Relaxed structures from a DFT study of Pt(MeCp)Me3 adsorbed on bare NiSi(010), in the setting Pnma, whose b is the shortest axis

They can include metastable forms and reference structures, such as a clean host or a free molecule. Learned potentials proposed many of the starting structures, and made any amorphous part.

A slab (C9H16Ni40PtSi40), relaxed in r2SCAN+rVV10 with the first 32 atoms held:
106
Lattice="10.1792 0 0 0 11.0949 0 0 0 28" pbc="T T F"
Si 4.181 0.468 5
Si 9.271 0.468 5
Si 1.636 2.305 5
Si 6.726 2.305 5
Ni 5.048 3.819 5
Ni 10.138 3.819 5
Ni 2.503 4.502 5
Ni 7.593 4.502 5
Si 4.181 6.016 5
Si 9.271 6.016 5
Si 1.636 7.853 5
Si 6.726 7.853 5
Ni 5.048 9.367 5
Ni 10.138 9.367 5
Ni 2.503 10.049 5
Ni 7.593 10.049 5
Ni 2.586 1.046 6.674
Ni 7.676 1.046 6.674
Ni 0.041 1.728 6.674
Ni 5.131 1.728 6.674
Si 3.453 3.242 6.674
Si 8.543 3.242 6.674
Si 0.908 5.079 6.674
Si 5.998 5.079 6.674
Ni 2.586 6.593 6.674
Ni 7.676 6.593 6.674
Ni 0.041 7.276 6.674
Ni 5.131 7.276 6.674
Si 3.453 8.79 6.674
Si 8.543 8.79 6.674
Si 0.908 10.627 6.674
Si 5.998 10.627 6.674
Si 4.184 5.839 8.192
Si 9.266 5.835 8.185
Si 1.628 8.04 8.186
Si 6.725 8.02 8.191
Si 4.164 0.574 8.424
Si 9.256 0.578 8.425
Si 1.628 2.205 8.423
Si 6.709 2.204 8.431
Ni 5.02 3.719 8.39
Ni 10.12 3.718 8.362
Ni 2.471 4.393 8.361
Ni 7.554 4.399 8.351
Ni 5.016 9.468 8.353
Ni 10.099 9.484 8.38
Ni 7.575 10.148 8.369
Ni 2.482 10.154 8.379
Ni 2.583 6.619 9.582
Ni 7.673 6.603 9.621
Ni 0.036 7.245 9.599
Ni 5.133 7.256 9.62
Si 0.895 5.149 9.904
Si 5.974 5.153 9.914
Si 3.433 8.702 9.906
Si 8.506 8.698 9.904
Ni 2.54 1.088 10.238
Ni 0.025 1.706 10.214
Ni 5.072 1.685 10.243
Si 3.398 3.293 10.219
Si 8.594 3.313 10.173
Si 0.898 10.588 10.195
Si 6.055 10.556 10.171
Ni 7.64 1.103 10.25
Ni 7.567 4.934 11.512
Ni 2.458 5.002 11.511
Si 1.708 7.438 11.546
Ni 5.033 8.923 11.504
Ni 10.083 8.913 11.476
Si 6.677 2.747 11.619
Ni 4.962 4.16 11.578
Ni 10.074 4.21 11.593
Si 4.285 6.405 11.575
Si 9.36 6.434 11.589
Si 6.825 7.433 11.599
Ni 2.417 9.672 11.578
Ni 7.529 9.661 11.614
Si 4.127 11.083 11.584
Si 9.199 0.092 11.683
Si 1.591 2.728 11.842
H 1.556 0.224 13.275
C 9.492 0.702 13.534
H 9.34 1.786 13.468
H 3.965 3.334 13.789
C 0.64 0.128 13.89
H 4.096 1.567 14.06
H 2.115 4.788 14.08
Pt 1.641 2.185 14.253
C 8.54 11.001 14.307
H 7.479 0.116 14.357
C 3.645 2.497 14.417
C 0.411 10.097 14.657
C 1.578 4.157 14.791
H 0.513 4.407 14.764
C 9.195 9.956 14.919
H 1.172 9.388 14.959
H 8.691 7.893 15.095
H 3.9 2.681 15.46
C 8.574 8.823 15.661
H 1.975 4.291 15.796
H 7.508 8.988 15.814
C 1.548 1.673 16.301
H 2.121 0.76 16.47
H 0.502 1.482 16.559
H 9.049 8.674 16.632
H 1.942 2.473 16.928

A slab (C9H16Ni40PtSi40), relaxed in r2SCAN+rVV10 with the first 32 atoms held:
106
Lattice="10.1792 0 0 0 11.0949 0 0 0 28" pbc="T T F"
Si 4.181 0.468 5
Si 9.271 0.468 5
Si 1.636 2.305 5
Si 6.726 2.305 5
Ni 5.048 3.819 5
Ni 10.138 3.819 5
Ni 2.503 4.502 5
Ni 7.593 4.502 5
Si 4.181 6.016 5
Si 9.271 6.016 5
Si 1.636 7.853 5
Si 6.726 7.853 5
Ni 5.048 9.367 5
Ni 10.138 9.367 5
Ni 2.503 10.049 5
Ni 7.593 10.049 5
Ni 2.586 1.046 6.674
Ni 7.676 1.046 6.674
Ni 0.041 1.728 6.674
Ni 5.131 1.728 6.674
Si 3.453 3.242 6.674
Si 8.543 3.242 6.674
Si 0.908 5.079 6.674
Si 5.998 5.079 6.674
Ni 2.586 6.593 6.674
Ni 7.676 6.593 6.674
Ni 0.041 7.276 6.674
Ni 5.131 7.276 6.674
Si 3.453 8.79 6.674
Si 8.543 8.79 6.674
Si 0.908 10.627 6.674
Si 5.998 10.627 6.674
Si 9.264 5.849 8.19
Si 4.182 5.854 8.21
Si 1.644 8.018 8.198
Si 6.718 8.009 8.2
Si 9.247 0.549 8.396
Si 4.173 0.564 8.419
Si 1.632 2.221 8.403
Si 6.717 2.2 8.441
Ni 5.027 3.722 8.382
Ni 10.121 3.731 8.353
Ni 2.476 4.396 8.386
Ni 7.555 4.405 8.353
Ni 5.018 9.462 8.355
Ni 10.104 9.463 8.355
Ni 2.487 10.142 8.378
Ni 7.568 10.14 8.38
Ni 2.588 6.611 9.647
Ni 7.671 6.611 9.639
Ni 0.041 7.258 9.606
Ni 5.132 7.258 9.662
Si 0.876 5.167 9.907
Si 5.969 5.152 9.917
Si 3.436 8.709 9.924
Si 8.521 8.713 9.909
Ni 0.011 1.704 10.124
Ni 2.539 1.069 10.195
Ni 5.09 1.683 10.242
Si 3.423 3.263 10.217
Si 8.594 3.314 10.157
Si 0.893 10.575 10.161
Si 6.051 10.575 10.17
Ni 7.661 1.105 10.278
Ni 2.434 4.88 11.499
Ni 7.569 4.923 11.492
Ni 10.094 8.937 11.493
Ni 5.043 8.968 11.507
Si 4.125 0.023 11.603
Si 6.699 2.741 11.627
Ni 4.973 4.138 11.583
Ni 10.05 4.233 11.599
Si 4.244 6.356 11.579
Si 9.341 6.466 11.581
Si 1.72 7.482 11.591
Si 6.856 7.526 11.589
Ni 2.416 9.713 11.573
Ni 7.588 9.761 11.588
Si 9.324 0.161 11.746
Si 1.476 2.629 11.711
C 10.03 0.879 13.437
C 1.11 1.833 13.455
H 2.003 1.312 13.812
H 0.095 11.022 13.94
H 8.236 4.689 14.041
H 7.904 1.374 14.154
C 8.948 1.663 14.161
C 0.655 2.966 14.35
C 9.412 2.97 14.455
H 1.262 3.848 14.522
C 8.565 4.107 14.912
H 7.669 3.756 15.424
H 9.118 4.78 15.568
Pt 0.024 1.532 16.013
H 9.57 10.118 16.414
H 2.323 0.439 16.469
C 1.783 1.195 17.049
C 9.354 11.015 17.004
H 8.272 0.042 17.074
H 2.386 2.102 17.104
H 8.712 2.97 17.515
C 9.763 2.699 17.611
H 0.221 3.583 17.579
H 9.767 10.883 18.005
H 1.615 0.81 18.055
H 9.928 2.151 18.535

A slab (C9H16Ni40PtSi40), relaxed in r2SCAN+rVV10 with the first 32 atoms held:
106
Lattice="10.1792 0 0 0 11.0949 0 0 0 28" pbc="T T F"
Si 4.181 0.468 5
Si 9.271 0.468 5
Si 1.636 2.305 5
Si 6.726 2.305 5
Ni 5.048 3.819 5
Ni 10.138 3.819 5
Ni 2.503 4.502 5
Ni 7.593 4.502 5
Si 4.181 6.016 5
Si 9.271 6.016 5
Si 1.636 7.853 5
Si 6.726 7.853 5
Ni 5.048 9.367 5
Ni 10.138 9.367 5
Ni 2.503 10.049 5
Ni 7.593 10.049 5
Ni 2.586 1.046 6.674
Ni 7.676 1.046 6.674
Ni 0.041 1.728 6.674
Ni 5.131 1.728 6.674
Si 3.453 3.242 6.674
Si 8.543 3.242 6.674
Si 0.908 5.079 6.674
Si 5.998 5.079 6.674
Ni 2.586 6.593 6.674
Ni 7.676 6.593 6.674
Ni 0.041 7.276 6.674
Ni 5.131 7.276 6.674
Si 3.453 8.79 6.674
Si 8.543 8.79 6.674
Si 0.908 10.627 6.674
Si 5.998 10.627 6.674
Si 4.185 5.822 8.178
Si 9.249 5.817 8.178
Si 1.631 8.047 8.174
Si 6.726 8.036 8.175
Si 4.173 0.582 8.428
Si 9.244 0.577 8.413
Si 1.621 2.212 8.408
Ni 5.04 3.706 8.355
Ni 10.104 3.711 8.39
Ni 2.471 4.392 8.367
Ni 7.547 4.364 8.397
Ni 5.014 9.478 8.354
Ni 10.096 9.486 8.363
Ni 2.48 10.164 8.393
Ni 7.571 10.157 8.377
Si 6.726 2.171 8.459
Ni 2.582 6.615 9.572
Ni 7.657 6.61 9.593
Ni 0.03 7.256 9.559
Ni 5.131 7.252 9.572
Si 5.954 5.142 9.925
Si 0.872 5.184 9.884
Si 3.43 8.697 9.887
Si 8.512 8.699 9.892
Ni 2.531 1.11 10.226
Ni 10.167 1.707 10.188
Si 3.58 3.349 10.194
Si 0.874 10.588 10.184
Si 6.062 10.56 10.175
Ni 7.658 1.078 10.331
Ni 5.118 1.675 10.251
Si 8.473 3.266 10.256
Si 4.105 0.007 11.533
Si 1.577 2.834 11.487
Ni 2.477 4.986 11.465
Ni 7.539 4.956 11.505
Si 9.335 6.447 11.54
Si 4.261 6.487 11.543
Si 1.712 7.447 11.544
Ni 5.034 8.921 11.466
Ni 10.086 8.886 11.477
Ni 2.412 9.683 11.55
Ni 10.038 4.213 11.557
Si 6.838 7.453 11.584
Ni 7.558 9.682 11.592
Ni 5 4.263 11.686
Si 9.287 0.069 11.786
Si 6.62 2.612 11.899
H 0.883 0.715 13.366
C 9.979 0.611 13.468
H 3.982 3.022 13.643
H 5.109 4.445 13.609
H 9.562 1.564 13.799
H 7.563 10.418 13.925
H 7.273 4.672 14.039
C 4.859 3.483 14.104
H 4.885 10.513 14.057
Pt 6.416 2.133 14.209
H 8.657 3.573 14.157
H 9.787 10.939 14.22
C 7.649 3.769 14.527
C 6.989 11.006 14.631
C 5.565 11.066 14.688
H 4.605 3.777 15.127
H 3.13 1.141 15.372
H 7.681 3.933 15.607
C 7.502 0.698 15.695
C 5.197 0.784 15.8
H 8.543 0.855 15.928
C 3.802 1.08 16.23
C 6.392 1.231 16.42
H 3.743 2.017 16.784
H 3.432 0.284 16.88
H 6.448 1.887 17.276

A slab (C9H16Ni40PtSi40), relaxed in rev-vdW-DF2 with the first 32 atoms held:
106
Lattice="10.2708 0 0 0 11.1947 0 0 0 28.252" pbc="T T F"
Si 4.219 0.472 5.045
Si 9.354 0.472 5.045
Si 1.651 2.326 5.045
Si 6.787 2.326 5.045
Ni 5.093 3.853 5.045
Ni 10.229 3.853 5.045
Ni 2.526 4.543 5.045
Ni 7.661 4.543 5.045
Si 4.219 6.07 5.045
Si 9.354 6.07 5.045
Si 1.651 7.924 5.045
Si 6.787 7.924 5.045
Ni 5.093 9.451 5.045
Ni 10.229 9.451 5.045
Ni 2.526 10.139 5.045
Ni 7.661 10.139 5.045
Ni 2.609 1.055 6.734
Ni 7.745 1.055 6.734
Ni 0.041 1.744 6.734
Ni 5.177 1.744 6.734
Si 3.484 3.271 6.734
Si 8.62 3.271 6.734
Si 0.916 5.125 6.734
Si 6.052 5.125 6.734
Ni 2.609 6.652 6.734
Ni 7.745 6.652 6.734
Ni 0.041 7.341 6.734
Ni 5.177 7.341 6.734
Si 3.484 8.869 6.734
Si 8.62 8.869 6.734
Si 0.916 10.723 6.734
Si 6.052 10.723 6.734
Si 4.212 5.903 8.272
Si 9.339 5.903 8.267
Si 1.631 8.1 8.266
Si 6.775 8.078 8.272
Ni 10.207 3.759 8.433
Ni 2.493 4.432 8.431
Ni 7.622 4.44 8.421
Ni 5.061 9.552 8.42
Ni 2.501 10.239 8.448
Ni 7.64 10.233 8.439
Si 4.186 0.579 8.494
Si 9.325 0.584 8.497
Si 1.627 2.225 8.495
Si 6.754 2.224 8.501
Ni 5.061 3.758 8.459
Ni 10.19 9.571 8.452
Ni 2.605 6.685 9.686
Ni 7.74 6.667 9.729
Ni 0.036 7.306 9.711
Ni 5.178 7.313 9.726
Si 0.915 5.189 9.982
Si 6.04 5.189 9.994
Si 3.477 8.788 9.983
Si 8.594 8.781 9.982
Si 6.102 10.653 10.248
Ni 2.562 1.099 10.318
Ni 7.704 1.111 10.326
Ni 0.023 1.722 10.298
Ni 5.115 1.702 10.319
Si 3.433 3.325 10.302
Si 8.666 3.341 10.253
Si 0.913 10.684 10.28
Ni 2.481 5.037 11.615
Ni 7.637 4.955 11.618
Ni 5.08 9.025 11.608
Ni 10.175 9.011 11.584
Si 4.163 0.015 11.699
Si 6.734 2.743 11.734
Ni 5.016 4.181 11.67
Ni 10.17 4.229 11.68
Si 4.338 6.431 11.697
Si 9.452 6.458 11.716
Si 1.734 7.531 11.669
Si 6.894 7.531 11.723
Ni 2.45 9.771 11.668
Ni 7.598 9.764 11.696
Si 9.272 0.105 11.775
Si 1.604 2.74 11.943
H 1.527 0.21 13.328
H 9.415 1.836 13.54
C 9.564 0.747 13.633
H 4.027 3.325 13.847
C 0.626 0.17 13.986
H 4.157 1.547 14.138
H 2.177 4.789 14.205
Pt 1.693 2.168 14.364
C 8.612 11.167 14.429
H 7.546 0.196 14.491
C 3.714 2.491 14.496
C 0.389 10.241 14.773
C 1.661 4.147 14.934
H 0.587 4.394 14.947
H 1.152 9.523 15.075
C 9.265 10.12 15.057
H 8.715 8.06 15.265
H 3.992 2.687 15.54
C 8.637 9.005 15.828
H 2.096 4.27 15.934
H 7.571 9.197 16.012
C 1.639 1.634 16.418
H 2.194 0.695 16.561
H 0.588 1.472 16.705
H 9.138 8.852 16.796
H 2.079 2.423 17.042

A slab (C9H16Ni40PtSi40), relaxed in vdW-DF2 with the first 32 atoms held:
106
Lattice="10.5823 0 0 0 11.5342 0 0 0 29.1088" pbc="T T F"
Si 4.347 0.486 5.198
Si 9.638 0.486 5.198
Si 1.701 2.396 5.198
Si 6.992 2.396 5.198
Ni 5.248 3.97 5.198
Ni 10.54 3.97 5.198
Ni 2.602 4.68 5.198
Ni 7.894 4.68 5.198
Si 4.347 6.254 5.198
Si 9.638 6.254 5.198
Si 1.701 8.164 5.198
Si 6.992 8.164 5.198
Ni 5.248 9.738 5.198
Ni 10.54 9.738 5.198
Ni 2.602 10.447 5.198
Ni 7.894 10.447 5.198
Ni 2.688 1.087 6.938
Ni 7.98 1.087 6.938
Ni 0.043 1.796 6.938
Ni 5.334 1.796 6.938
Si 3.59 3.37 6.938
Si 8.881 3.37 6.938
Si 0.944 5.28 6.938
Si 6.236 5.28 6.938
Ni 2.688 6.854 6.938
Ni 7.98 6.854 6.938
Ni 0.043 7.564 6.938
Ni 5.334 7.564 6.938
Si 3.59 9.138 6.938
Si 8.881 9.138 6.938
Si 0.944 11.048 6.938
Si 6.236 11.048 6.938
Si 4.313 6.197 8.612
Si 9.604 6.197 8.609
Si 1.663 8.226 8.615
Si 6.963 8.209 8.61
Ni 5.248 9.783 8.645
Si 4.298 0.49 8.658
Si 9.612 0.512 8.691
Si 1.664 2.385 8.686
Si 6.97 2.389 8.68
Ni 5.252 3.975 8.663
Ni 10.543 3.971 8.663
Ni 2.604 4.626 8.67
Ni 7.895 4.624 8.66
Ni 10.54 9.809 8.705
Ni 2.602 10.446 8.657
Ni 7.904 10.448 8.657
Si 0.956 5.347 10.338
Si 6.256 5.327 10.346
Ni 2.664 6.922 10.278
Ni 7.948 6.877 10.294
Ni 0.005 7.508 10.291
Ni 5.316 7.516 10.275
Si 8.85 9.04 10.322
Si 3.62 9.081 10.339
Ni 5.294 1.742 10.409
Si 3.579 3.311 10.441
Si 8.927 3.329 10.438
Si 6.261 11.085 10.398
Ni 7.954 1.145 10.489
Ni 2.661 1.15 10.477
Ni 0.039 1.75 10.508
Si 0.967 11.125 10.458
Ni 2.604 4.789 11.824
Ni 10.476 9.665 11.797
Ni 5.216 4.056 11.896
Ni 10.535 4.083 11.913
Ni 7.874 4.713 11.904
Ni 5.252 9.683 11.888
Ni 2.59 10.349 11.897
Ni 7.821 10.288 11.892
Si 4.334 0.279 12.039
Si 4.384 6.23 12.025
Si 1.675 8.218 12.005
Si 9.533 0.277 12.098
Si 6.934 2.575 12.071
Si 9.629 6.212 12.061
Si 6.973 8.132 12.11
Si 1.744 2.655 12.287
H 9.629 1.96 13.937
H 1.316 0.216 13.994
C 9.683 0.869 14.006
C 0.365 0.232 14.521
H 2.808 4.825 14.528
H 4.258 2.589 14.717
C 8.623 0.237 14.826
H 7.58 0.521 14.781
Pt 1.608 2.454 14.866
H 3.714 0.937 15.171
H 1.143 5.003 15.163
C 2.087 4.464 15.258
C 3.604 2.005 15.36
C 0.011 10.79 15.429
C 9.162 10.796 15.634
H 0.694 10.079 15.877
H 8.51 8.82 16.178
H 2.483 4.552 16.267
H 3.761 2.243 16.41
C 8.417 9.85 16.538
H 7.354 10.096 16.577
C 1.035 2.265 16.951
H 10.524 2.28 16.967
H 1.395 1.311 17.334
H 1.432 3.087 17.544
H 8.815 9.875 17.556

A slab (C9H16Ni40PtSi40), relaxed in rev-vdW-DF2 with the first 32 atoms held:
106
Lattice="10.2708 0 0 0 11.1947 0 0 0 28.252" pbc="T T F"
Si 4.219 0.472 5.045
Si 9.354 0.472 5.045
Si 1.651 2.326 5.045
Si 6.787 2.326 5.045
Ni 5.093 3.853 5.045
Ni 10.229 3.853 5.045
Ni 2.526 4.543 5.045
Ni 7.661 4.543 5.045
Si 4.219 6.07 5.045
Si 9.354 6.07 5.045
Si 1.651 7.924 5.045
Si 6.787 7.924 5.045
Ni 5.093 9.451 5.045
Ni 10.229 9.451 5.045
Ni 2.526 10.139 5.045
Ni 7.661 10.139 5.045
Ni 2.609 1.055 6.734
Ni 7.745 1.055 6.734
Ni 0.041 1.744 6.734
Ni 5.177 1.744 6.734
Si 3.484 3.271 6.734
Si 8.62 3.271 6.734
Si 0.916 5.125 6.734
Si 6.052 5.125 6.734
Ni 2.609 6.652 6.734
Ni 7.745 6.652 6.734
Ni 0.041 7.341 6.734
Ni 5.177 7.341 6.734
Si 3.484 8.869 6.734
Si 8.62 8.869 6.734
Si 0.916 10.723 6.734
Si 6.052 10.723 6.734
Si 4.212 5.889 8.257
Si 9.323 5.881 8.258
Si 1.636 8.108 8.254
Si 6.777 8.096 8.256
Ni 5.082 3.746 8.425
Ni 2.492 4.434 8.43
Ni 5.059 9.565 8.424
Ni 10.188 9.573 8.434
Ni 7.635 10.243 8.448
Si 4.195 0.589 8.501
Si 9.31 0.584 8.486
Si 1.621 2.231 8.48
Si 6.771 2.19 8.535
Ni 10.192 3.751 8.457
Ni 7.617 4.403 8.466
Ni 2.498 10.25 8.462
Ni 2.602 6.682 9.678
Ni 7.729 6.676 9.701
Ni 0.03 7.313 9.664
Ni 5.174 7.314 9.675
Si 0.892 5.218 9.964
Si 6.025 5.186 9.996
Si 3.471 8.785 9.967
Si 8.603 8.786 9.97
Ni 2.551 1.116 10.306
Ni 5.158 1.696 10.336
Ni 10.257 1.724 10.266
Si 8.555 3.296 10.339
Si 3.588 3.369 10.264
Si 0.886 10.68 10.271
Si 6.111 10.658 10.257
Ni 7.723 1.09 10.422
Si 1.59 2.831 11.621
Ni 2.5 5.013 11.572
Ni 7.605 4.982 11.611
Ni 5.08 9.017 11.571
Ni 10.179 8.972 11.588
Ni 2.444 9.784 11.644
Si 4.142 0.034 11.657
Ni 10.136 4.237 11.651
Ni 5.049 4.27 11.742
Si 4.317 6.507 11.664
Si 9.427 6.477 11.662
Si 1.744 7.541 11.669
Si 6.911 7.554 11.707
Ni 7.633 9.786 11.677
Si 9.367 0.083 11.877
Si 6.662 2.612 12.01
H 0.889 0.732 13.465
C 10.068 0.624 13.568
H 5.118 4.43 13.715
H 9.645 1.581 13.905
H 3.988 3.008 13.858
H 7.618 10.504 14.032
H 7.314 4.678 14.141
H 4.928 10.587 14.176
Pt 6.455 2.125 14.338
C 4.89 3.487 14.268
H 8.707 3.572 14.308
H 9.877 11.04 14.322
C 7.685 3.779 14.657
C 7.041 11.091 14.749
C 5.613 11.144 14.812
H 4.689 3.817 15.301
H 3.152 1.069 15.521
H 7.694 3.964 15.742
C 7.557 0.68 15.821
C 5.242 0.757 15.933
H 8.605 0.839 16.055
C 3.844 1.043 16.375
C 6.443 1.207 16.554
H 3.775 2.001 16.908
H 3.494 0.254 17.06
H 6.5 1.862 17.421

A slab (C9H16Ni40PtSi40), relaxed in vdW-DF2 with the first 32 atoms held:
106
Lattice="10.5823 0 0 0 11.5342 0 0 0 29.1088" pbc="T T F"
Si 4.347 0.486 5.198
Si 9.638 0.486 5.198
Si 1.701 2.396 5.198
Si 6.992 2.396 5.198
Ni 5.248 3.97 5.198
Ni 10.54 3.97 5.198
Ni 2.602 4.68 5.198
Ni 7.894 4.68 5.198
Si 4.347 6.254 5.198
Si 9.638 6.254 5.198
Si 1.701 8.164 5.198
Si 6.992 8.164 5.198
Ni 5.248 9.738 5.198
Ni 10.54 9.738 5.198
Ni 2.602 10.447 5.198
Ni 7.894 10.447 5.198
Ni 2.688 1.087 6.938
Ni 7.98 1.087 6.938
Ni 0.043 1.796 6.938
Ni 5.334 1.796 6.938
Si 3.59 3.37 6.938
Si 8.881 3.37 6.938
Si 0.944 5.28 6.938
Si 6.236 5.28 6.938
Ni 2.688 6.854 6.938
Ni 7.98 6.854 6.938
Ni 0.043 7.564 6.938
Ni 5.334 7.564 6.938
Si 3.59 9.138 6.938
Si 8.881 9.138 6.938
Si 0.944 11.048 6.938
Si 6.236 11.048 6.938
Si 1.662 2.404 8.644
Si 4.318 6.197 8.606
Si 9.604 6.195 8.614
Si 1.658 8.223 8.615
Si 6.959 8.21 8.606
Si 4.332 0.5 8.677
Si 9.578 0.499 8.668
Si 6.98 2.356 8.737
Ni 5.266 3.963 8.654
Ni 10.535 3.973 8.653
Ni 2.6 4.637 8.651
Ni 7.895 4.615 8.681
Ni 5.254 9.794 8.662
Ni 10.535 9.799 8.693
Ni 2.61 10.449 8.661
Ni 7.896 10.439 8.661
Si 0.941 5.344 10.341
Si 6.23 5.347 10.328
Ni 2.651 6.901 10.277
Ni 7.942 6.875 10.285
Ni 0.002 7.494 10.304
Ni 5.309 7.524 10.268
Si 8.864 9.042 10.328
Si 3.598 9.068 10.329
Ni 2.656 1.142 10.39
Ni 0.004 1.753 10.409
Si 3.641 3.33 10.384
Si 8.893 3.314 10.424
Si 0.939 11.127 10.44
Si 6.295 11.113 10.416
Ni 5.334 1.748 10.488
Ni 7.96 1.185 10.683
Ni 2.611 4.756 11.834
Ni 5.242 9.689 11.83
Ni 10.501 9.659 11.796
Si 1.69 2.657 11.941
Ni 5.204 4.104 11.875
Ni 10.492 4.071 11.896
Ni 7.806 4.646 11.863
Ni 7.881 10.334 11.886
Ni 2.575 10.362 11.876
Si 4.3 0.293 12.007
Si 9.543 6.182 12.041
Si 1.688 8.218 12.012
Si 4.346 6.269 12.052
Si 6.999 8.194 12.064
Si 9.654 0.287 12.182
Si 6.812 2.514 12.434
C 10.238 0.821 13.938
H 0.748 0.86 13.959
H 9.851 1.794 14.241
H 5.072 4.324 14.496
H 7.784 10.653 14.547
H 3.994 2.903 14.581
H 5.094 10.652 14.617
H 9.921 0.066 14.66
H 7.39 4.594 14.749
Pt 6.521 2.009 14.799
C 4.889 3.372 14.989
H 8.766 3.492 15.001
C 7.732 3.701 15.269
C 5.74 11.193 15.289
C 7.176 11.192 15.259
H 3.205 0.551 16.02
H 4.778 3.537 16.062
H 7.641 3.841 16.347
C 5.314 0.396 16.436
C 7.637 0.4 16.384
H 8.666 0.582 16.65
C 3.889 0.604 16.87
C 6.49 0.867 17.101
H 3.754 1.571 17.361
H 3.588 11.364 17.583
H 6.506 1.473 17.994
